Relaxed surfaces of Sn2Se3 (C2/m)

Miller indices refer to the conventional cell with roughly a = 6.9 Å, b = 11.9 Å, c = 7.1 Å, beta = 108.9°. A slab's termination, or an adsorbate's site, needn't be the most stable one. Unless it was free, the lattice is the bulk crystal's, which may come from another functional.

A (010) slab (18 Se and 12 Sn atoms), relaxed in r2SCAN+rVV10:
30
Lattice="6.8396 0 0 -2.3454 6.5508 0 0 0 30.2293" pbc="T T F"
Sn -1.173 3.275 7.14
Se 1.268 1.598 7.303
Se 3.227 4.953 7.303
Sn 0 0 9.023
Se 4.548 1.713 9.164
Sn 2.247 3.275 9.165
Se -0.053 4.837 9.164
Sn -1.173 3.275 11.111
Se 1.128 1.673 11.211
Se 3.366 4.878 11.211
Se 4.511 1.642 13.102
Sn 2.247 3.275 13.122
Se -0.017 4.909 13.102
Sn 3.42 0 15.115
Se 1.124 1.688 15.115
Sn -1.173 3.275 15.115
Se 3.37 4.863 15.115
Se 4.511 1.642 17.128
Sn 2.247 3.275 17.107
Se -0.017 4.909 17.128
Se 1.128 1.673 19.018
Se 3.366 4.878 19.018
Sn -1.173 3.275 19.118
Se 4.548 1.713 21.066
Sn 2.247 3.275 21.064
Se -0.053 4.837 21.066
Sn 0 0 21.207
Se 1.268 1.598 22.926
Se 3.227 4.953 22.926
Sn -1.173 3.275 23.089

A (110) slab (36 Se and 24 Sn atoms), relaxed in r2SCAN+rVV10:
60
Lattice="6.958 0 0 2.3055 13.5718 0 0 0 31.2852" pbc="T T F"
Sn 3.729 0.104 7.303
Se 7.121 11.232 7.65
Se 6.046 4.306 7.682
Se 2.464 6.248 8.546
Se 3.557 13.044 8.542
Sn 3.731 3.704 8.826
Sn 4.73 10.32 8.925
Se 4.712 0.946 9.674
Sn 7.184 5.408 9.672
Se 5.903 7.787 9.748
Sn 8.209 12.03 9.937
Se 2.287 9.502 10.588
Se 1.046 2.826 10.668
Sn 3.623 7.017 10.811
Sn 2.289 0.33 10.871
Se 4.571 4.529 11.348
Se 5.681 11.388 11.323
Se 1.189 6.215 12.347
Se 2.352 13.025 12.403
Sn 2.359 3.807 12.726
Sn 3.495 10.536 12.771
Se 3.454 1.314 13.283
Se 4.599 8.033 13.264
Se 8.145 9.769 14.19
Se 7.039 3.029 14.305
Sn 2.296 7.28 14.639
Sn 1.179 0.517 14.729
Se 3.455 4.723 15.113
Se 4.641 11.501 15.118
Sn 4.676 2.217 15.634
Sn 5.782 8.975 15.651
Se 7.002 6.469 16.172
Se 8.122 13.263 16.167
Sn 1.203 3.912 16.646
Sn 2.321 10.675 16.556
Se 3.419 8.163 16.981
Se 2.313 1.423 17.095
Se 5.859 3.159 18.021
Se 7.004 9.878 18.002
Sn 6.963 0.656 18.515
Sn 8.098 7.385 18.56
Se 2.311 4.977 18.938
Se 3.454 11.738 18.882
Se 5.887 6.662 19.937
Se 7.082 13.375 19.962
Sn 8.169 10.862 20.415
Sn 6.834 4.175 20.474
Se 2.454 8.366 20.618
Se 1.213 1.69 20.697
Sn 4.554 12.734 21.348
Se 4.555 3.405 21.537
Sn 3.274 5.784 21.613
Se 5.746 10.246 21.611
Sn 5.728 0.872 22.36
Sn 6.726 7.488 22.459
Se 1.036 4.944 22.739
Se 2.248 11.72 22.744
Se 4.412 6.886 23.604
Se 5.642 13.532 23.635
Sn 6.729 11.088 23.982

A (10-1) slab (24 Se and 16 Sn atoms), relaxed in r2SCAN+rVV10:
40
Lattice="7.9443 0 0 0 11.9469 0 0 0 22.8028" pbc="T T F"
Se 2.031 4.139 6.819
Se 2.031 7.808 6.819
Se 5.921 4.151 7.037
Se 5.921 7.796 7.037
Se 1.886 0 7.065
Se 5.909 0 7.127
Sn 3.88 1.929 7.17
Sn 3.88 10.018 7.17
Sn 3.888 5.973 7.33
Sn 0.086 5.973 7.367
Sn 1.88 0 9.728
Sn 5.934 0 9.777
Se 3.883 1.987 9.883
Se 3.883 9.959 9.883
Se 7.905 2.002 9.957
Sn 5.902 4.02 9.995
Se 3.891 5.973 9.962
Se 7.932 5.973 10.027
Sn 5.902 7.927 9.995
Se 7.905 9.945 9.957
Se 1.913 0 12.84
Se 5.816 0 12.775
Sn 7.846 1.953 12.808
Se 5.843 3.972 12.846
Se 5.843 7.975 12.846
Sn 7.846 9.994 12.808
Se 1.921 3.986 12.92
Se 1.921 7.961 12.92
Sn 7.815 5.973 13.026
Sn 3.924 5.973 13.075
Sn 5.718 0 15.436
Sn 1.916 0 15.473
Sn 1.924 4.045 15.633
Sn 1.924 7.902 15.633
Se 3.918 5.973 15.738
Se 7.839 5.973 15.676
Se 7.827 1.822 15.766
Se 7.827 10.125 15.766
Se 3.773 1.834 15.984
Se 3.773 10.112 15.984

A (31-2) slab (30 Se and 20 Sn atoms), relaxed in r2SCAN+rVV10 with the first 18 atoms held:
50
Lattice="8.9303 0 0 2.6452 14.1012 0 0 0 24.7403" pbc="T T F"
Se 8.395 4.644 10.512
Sn 8.394 1.823 10.678
Se 11.048 13.142 10.888
Se 2.142 7.533 11.224
Sn 2.146 4.716 11.391
Se 2.149 1.9 11.557
Se 4.819 10.391 11.894
Sn 4.827 7.61 12.104
Se 4.826 4.788 12.269
Sn 4.819 1.977 12.453
Se 7.456 13.267 12.637
Sn 7.455 10.446 12.803
Se 7.464 7.664 13.013
Se 7.488 2.055 13.35
Sn 10.137 13.339 13.516
Se 10.14 10.522 13.683
Se 1.234 4.913 14.019
Sn 1.243 2.131 14.229
Sn 6.932 1.336 7.041
Se 9.525 12.758 7.357
Se 9.286 7.334 7.641
Sn 9.313 4.553 7.916
Se 0.541 1.375 7.987
Se 3.372 10.175 8.072
Sn 3.058 12.815 8.415
Sn 2.91 7.353 8.616
Se 2.952 4.572 8.795
Se 5.857 12.811 8.787
Se 5.814 7.524 9.371
Sn 5.657 10.263 9.408
Se 5.831 1.709 9.571
Sn 8.369 13.096 9.918
Se 8.332 10.252 10.107
Sn 8.427 7.457 10.156
Se 3.858 13.422 14.471
Se 3.955 7.753 14.749
Sn 3.858 10.546 14.785
Se 3.851 2.176 15.024
Sn 3.9 4.85 15.028
Sn 6.606 7.669 15.494
Se 6.488 10.422 15.551
Se 6.396 5.134 15.907
Se 9.236 13.338 16.093
Sn 9.367 10.587 16.282
Sn 9.495 5.083 16.599
Se 9.158 2.486 16.718
Se 8.861 7.698 16.861
Sn 2.857 13.513 17.044
Se 2.977 10.677 17.276
Se 2.979 5.333 17.424

A (001) slab (12 Se and 8 Sn atoms), relaxed in r2SCAN+rVV10 with the first 10 atoms held:
20
Lattice="6.8831 0 0 -3.4849 5.9357 0 0 0 25.7522" pbc="T T F"
Sn 2.822 0.974 10.415
Sn -0.589 2.926 10.415
Sn 2.816 4.918 10.415
Se 1.686 2.945 12.03
Se 5.119 0.946 12.061
Se -1.776 4.893 12.061
Sn 0.534 0.932 13.691
Se 2.832 0.919 15.32
Se -0.641 2.908 15.32
Se 2.78 4.856 15.351
Sn 1.7 2.97 7.182
Se 0.567 0.99 8.749
Se 3.931 3.011 8.654
Se 0.606 4.914 8.654
Sn 5.116 0.909 16.965
Sn 1.647 2.876 16.978
Sn -1.806 4.872 16.965
Se 0.517 0.904 18.46
Se 3.949 2.882 18.483
Se 0.486 4.865 18.483

A (110) slab (18 Se and 12 Sn atoms), relaxed in r2SCAN+rVV10 with the first 13 atoms held:
30
Lattice="6.8831 0 0 -1.1653 6.8597 0 0 0 30.8206" pbc="T T F"
Se 0.524 0.089 12.344
Sn 2.816 1.669 12.808
Se 5.107 3.248 13.273
Se 2.78 6.401 14.214
Sn 6.22 1.078 14.71
Se 1.634 2.658 15.172
Sn 3.932 4.218 15.643
Se -0.653 5.778 16.113
Sn 2.81 0.498 16.575
Se 5.084 2.035 17.072
Se 2.757 5.188 18.012
Sn 5.049 6.767 18.477
Se 1.622 1.487 18.941
Sn 6.215 3.643 7.25
Se 1.54 5.118 7.598
Se 0.368 1.326 8.529
Sn 2.79 2.825 8.881
Se 5.19 4.478 9.597
Sn 0.581 6.032 9.917
Se 4.007 0.658 10.529
Sn 6.292 2.243 10.909
Se 1.724 3.731 11.275
Se -0.613 4.666 19.721
Sn 1.573 6.205 20.435
Se 5.043 0.907 20.687
Sn 0.509 2.433 21.597
Se 2.68 4.155 21.74
Sn 5.113 5.345 22.045
Se 1.51 0.213 22.688
Se 5.978 3.37 23.536

A (11-1) slab (18 Se and 12 Sn atoms), relaxed in r2SCAN+rVV10 with the first 10 atoms held:
30
Lattice="6.8831 0 0 2.2329 7.624 0 0 0 28.7326" pbc="T T F"
Sn 6.22 6.349 12.24
Se 2.851 1.121 13.107
Se 3.945 4.952 13.05
Sn 2.81 7.348 13.918
Se 6.273 2.144 14.766
Se 7.396 5.948 14.784
Sn 3.981 0.743 15.629
Sn 5.097 4.555 15.629
Se 2.799 3.162 16.474
Se 3.922 6.965 16.492
Sn 3.1 3.158 7.325
Se 0.805 1.774 7.92
Se 1.977 5.581 7.968
Sn 6.51 4.203 8.564
Se 5.095 6.726 9.756
Se 3.984 2.875 9.887
Sn 1.697 1.472 10.424
Sn 2.82 5.328 10.471
Se 7.382 3.978 11.199
Se 6.282 0.063 11.359
Sn 7.386 1.768 17.365
Se 5.066 0.447 18.214
Se 6.199 4.181 18.217
Sn 3.926 2.849 19.109
Se 1.723 1.469 19.978
Se 2.835 5.108 20.055
Sn 7.408 3.905 20.575
Sn 8.318 7.544 20.738
Se 5.265 2.429 21.525
Se 6.453 6.008 21.768

A (31-2) slab (60 Se and 40 Sn atoms), relaxed in r2SCAN+rVV10 with the first 38 atoms held:
100
Lattice="14.3471 0 0 -3.2929 17.5543 0 0 0 24.9068" pbc="T T F"
Se 4.466 1.382 10.512
Se 2.82 10.159 10.512
Sn 1.693 0.863 10.678
Sn 0.047 9.64 10.678
Se 13.308 0.342 10.888
Se 11.661 9.119 10.888
Se 6.152 8.06 11.224
Se 4.506 16.838 11.224
Sn 3.385 7.538 11.391
Sn 1.738 16.315 11.391
Se 0.617 7.016 11.557
Se -1.03 15.793 11.557
Se 9.455 5.957 11.894
Se 7.809 14.734 11.894
Sn 6.723 5.436 12.104
Sn 5.076 14.213 12.104
Se 3.95 4.917 12.269
Se 2.303 13.694 12.269
Sn 1.185 4.406 12.453
Sn -0.461 13.183 12.453
Se 12.768 3.895 12.637
Se 11.121 12.672 12.637
Sn 9.995 3.375 12.803
Sn 8.348 12.153 12.803
Se 7.262 2.854 13.013
Se 5.616 11.632 13.013
Se 1.753 1.796 13.35
Se 0.107 10.573 13.35
Sn 13.333 1.273 13.516
Sn 11.686 10.051 13.516
Se 10.565 0.751 13.683
Se 8.918 9.528 13.683
Se 3.41 8.47 14.019
Se 1.763 17.247 14.019
Sn 0.677 7.949 14.229
Sn -0.969 16.726 14.229
Se 12.251 7.429 14.395
Se 10.605 16.207 14.395
Sn 0.932 2.273 7.085
Se 12.643 1.829 7.417
Se 10.946 10.756 7.469
Se 5.672 9.75 7.639
Se 7.311 0.975 7.651
Sn 4.58 0.45 7.912
Sn 2.884 9.186 7.914
Se 7.347 16.086 8.03
Se -1.841 17.322 7.952
Se 9.067 7.363 8.075
Se -0.106 8.538 8.214
Sn 11.608 8.413 8.295
Sn 9.879 16.925 8.414
Sn 6.223 7.297 8.646
Sn 4.521 16.042 8.644
Se 3.538 6.678 8.791
Se 1.808 15.486 8.792
Se 12.069 5.348 8.875
Se 10.402 14.166 8.892
Se 6.881 4.479 9.332
Se 5.197 13.235 9.34
Sn 9.544 5.132 9.396
Sn 7.86 13.877 9.419
Se 1.059 3.408 9.666
Se -0.482 12.178 9.833
Sn 12.731 2.987 9.944
Sn 11.234 11.724 9.885
Se 9.98 2.476 10.127
Sn 5.629 10.645 10.14
Se 8.353 11.285 10.126
Sn 7.226 1.879 10.162
Sn 9.491 6.932 14.745
Se 6.737 6.336 14.78
Se 5.072 15.081 14.781
Sn 7.795 15.721 14.767
Sn 3.986 5.825 14.962
Sn 2.19 14.642 15.022
Se -0.44 14.188 15.074
Se 1.311 5.403 15.241
Sn 7.174 3.68 15.511
Sn 5.565 12.489 15.488
Se 9.837 4.332 15.575
Se 8.227 13.131 15.567
Se 4.648 3.464 16.032
Se 3.022 12.2 16.015
Se 13.179 2.133 16.116
Se 11.617 10.88 16.115
Sn 10.494 1.514 16.261
Sn 8.903 10.324 16.263
Sn 3.546 9.441 16.493
Sn 5.11 0.399 16.612
Se 2.476 0.273 16.692
Se 7.65 1.449 16.832
Se 6.078 10.279 16.876
Sn 12.138 8.362 16.994
Se 0.918 9.043 16.955
Sn 10.541 17.18 16.992
Se 9.406 7.836 17.256
Se 7.753 16.616 17.267
Se 2.479 15.61 17.438
Se 4.074 6.983 17.49
Sn 1.438 6.538 17.822

A (22-3) slab (36 Se and 24 Sn atoms), relaxed in r2SCAN+rVV10 with the first 27 atoms held:
60
Lattice="6.8831 0 0 0.981 18.9826 0 0 0 28.4523" pbc="T T F"
Se 0.524 4.701 11.605
Sn 6.22 7.261 11.771
Se 5.084 9.802 11.963
Se 2.745 14.901 12.281
Sn 1.564 17.458 12.445
Se 6.284 1.033 12.609
Se 3.945 6.133 12.927
Sn 2.81 8.673 13.119
Se 1.622 11.233 13.285
Sn 7.33 13.787 13.469
Se 6.155 16.34 13.653
Sn 4.968 18.9 13.82
Se 2.851 2.458 14.011
Se 0.512 7.558 14.329
Sn 6.214 10.115 14.493
Se 5.032 12.672 14.658
Se 2.693 17.772 14.976
Sn 0.577 1.33 15.167
Se 6.273 3.889 15.334
Sn 5.097 6.443 15.518
Se 3.922 8.997 15.702
Sn 2.735 11.556 15.868
Se 1.599 14.097 16.06
Se 5.163 0.214 16.378
Sn 3.981 2.771 16.542
Se 2.799 5.328 16.706
Se 7.343 10.428 17.024
Se 7.048 13.959 7.166
Sn 6.194 16.444 7.274
Se 6.023 10.496 8.054
Se 3.953 15.425 8.384
Sn 5.025 12.85 8.565
Se 4.875 6.905 9.26
Se 2.702 11.8 9.321
Sn 4.109 9.462 9.424
Sn 1.56 14.357 9.711
Se 7.36 16.97 9.81
Se 3.682 3.447 9.915
Se 1.633 8.287 10.519
Sn 2.751 5.761 10.598
Se 6.128 13.407 10.943
Sn 5.045 16.013 11.024
Se 3.81 18.638 11.225
Sn 1.859 2.318 11.413
Sn 6.236 12.863 17.23
Se 5.044 15.412 17.488
Se 1.749 1.588 17.66
Sn 3.914 18.111 17.669
Sn 0.32 4.312 17.94
Se 6.096 6.827 18.011
Se 3.94 11.888 18.318
Sn 2.745 14.303 18.635
Se 1.658 16.874 18.582
Se 4.91 3.128 19.006
Sn 3.902 5.672 19.16
Se 7.402 13.144 19.594
Sn 6.096 15.75 20.017
Se 4.859 18.411 20.103
Se 3.73 14.686 21.053
Sn 2.642 17.23 21.113

A (10-2) slab (42 Se and 28 Sn atoms), relaxed in r2SCAN+rVV10 with the first 30 atoms held:
70
Lattice="11.9469 0 0 0 13.0908 0 0 0 27.1253" pbc="T T F"
Se 0 4.138 11.449
Se 3.972 4.128 11.408
Se 7.975 4.128 11.408
Se 2.001 10.676 11.429
Se 5.973 10.667 11.387
Se 9.946 10.676 11.429
Sn 1.965 2.337 12.274
Sn 5.973 2.337 12.274
Sn 9.982 2.337 12.274
Sn 0 8.882 12.274
Se 0 0.537 13.099
Se 3.972 0.546 13.14
Se 7.975 0.546 13.14
Se 2.001 7.089 13.119
Se 9.946 7.089 13.119
Se 5.973 7.098 13.161
Sn 0 5.298 13.985
Sn 4.009 5.298 13.985
Sn 7.938 5.298 13.985
Sn 5.973 11.843 13.985
Se 5.973 3.497 14.81
Se 3.972 10.049 14.83
Se 7.975 10.049 14.83
Se 2.001 3.507 14.851
Se 9.946 3.507 14.851
Se 0 10.059 14.872
Sn 0 1.713 15.697
Sn 1.965 8.259 15.697
Sn 5.973 8.259 15.697
Sn 9.982 8.259 15.697
Sn 5.973 12.957 7.162
Se 4.179 11.118 7.851
Se 7.768 11.118 7.851
Se 0 11.327 8.161
Sn 0 3.052 8.907
Sn 1.889 9.415 8.991
Sn 5.973 9.398 9.022
Sn 10.057 9.415 8.991
Se 4.109 7.544 9.434
Se 7.838 7.544 9.434
Se 5.973 1.246 9.616
Se 1.864 1.263 9.658
Se 10.083 1.263 9.658
Se 0 7.625 9.888
Sn 0 12.461 10.532
Sn 4.044 12.496 10.51
Sn 7.903 12.496 10.51
Sn 5.973 6.074 10.641
Se 0 6.54 16.449
Se 3.964 6.541 16.53
Se 7.983 6.541 16.53
Se 1.988 12.897 16.488
Se 5.973 12.946 16.538
Se 9.959 12.897 16.488
Sn 5.973 4.449 17.411
Sn 0 11.144 17.435
Sn 3.995 11.13 17.442
Sn 7.952 11.13 17.442
Se 0 2.879 18.082
Se 5.973 9.406 18.132
Se 1.972 9.421 18.166
Se 9.975 9.421 18.166
Se 4.111 2.882 18.602
Se 7.836 2.882 18.602
Sn 1.959 1.02 18.919
Sn 5.973 1.011 18.917
Sn 9.988 1.02 18.919
Se 0 12.286 19.802
Se 4.117 12.354 19.835
Se 7.83 12.354 19.835

A (24-3) slab (36 Se and 24 Sn atoms), relaxed in r2SCAN+rVV10 with the first 27 atoms held:
60
Lattice="8.9303 0 0 -2.5848 17.0172 0 0 0 27.6344" pbc="T T F"
Se 2.234 6.995 11.406
Se 0.496 13.616 11.689
Sn 4.084 16.918 11.821
Se 1.326 3.203 11.953
Se -0.411 9.824 12.235
Sn 3.181 13.126 12.423
Se -2.166 16.425 12.552
Sn 3.996 2.704 12.701
Se 7.572 5.999 12.851
Sn 2.225 9.299 12.979
Se 5.818 12.601 13.167
Se 6.665 2.205 13.45
Sn 1.323 5.507 13.582
Se 4.91 8.809 13.714
Se 3.173 15.43 13.997
Sn 0.42 1.715 14.185
Se 4.003 5.014 14.313
Sn 7.58 8.31 14.463
Se 2.226 11.605 14.612
Sn 5.81 14.905 14.741
Se 3.057 1.19 14.929
Se 1.319 7.811 15.211
Sn 4.907 11.113 15.343
Se -0.436 14.415 15.475
Se 0.411 4.019 15.758
Sn 4.004 7.321 15.946
Se -1.343 10.621 16.074
Sn -1.304 13.277 7.267
Se 1.322 12.808 7.885
Se 0.7 9.201 8.412
Se -1.396 15.563 8.768
Sn 4.676 1.739 9.109
Sn 3.116 8.556 9.15
Se 6.842 11.773 9.406
Sn 1.246 15.095 9.416
Se 7.299 1.219 9.617
Sn 0.544 11.366 9.98
Se 4.154 14.61 10.274
Se 4.734 4.089 10.515
Sn -0.428 7.535 10.647
Se 3.144 10.757 10.743
Sn 6.749 14.092 10.865
Sn 7.393 3.612 11.159
Se 3.955 0.366 11.359
Sn 2.276 14.054 16.223
Se 8.5 0.013 16.404
Sn 3.113 3.453 16.526
Se 6.607 6.817 16.774
Se 4.877 13.397 16.855
Sn -0.307 16.617 16.884
Se 5.647 2.88 17.231
Se 4.052 9.628 17.431
Sn -0.32 2.495 18.047
Se 2.732 5.815 18.018
Se 1.92 15.931 18.021
Sn 6.642 9.241 18.207
Se 2.22 1.822 18.579
Sn 6.209 4.935 18.572
Se -0.562 4.584 19.754
Se 4.182 5.804 19.858
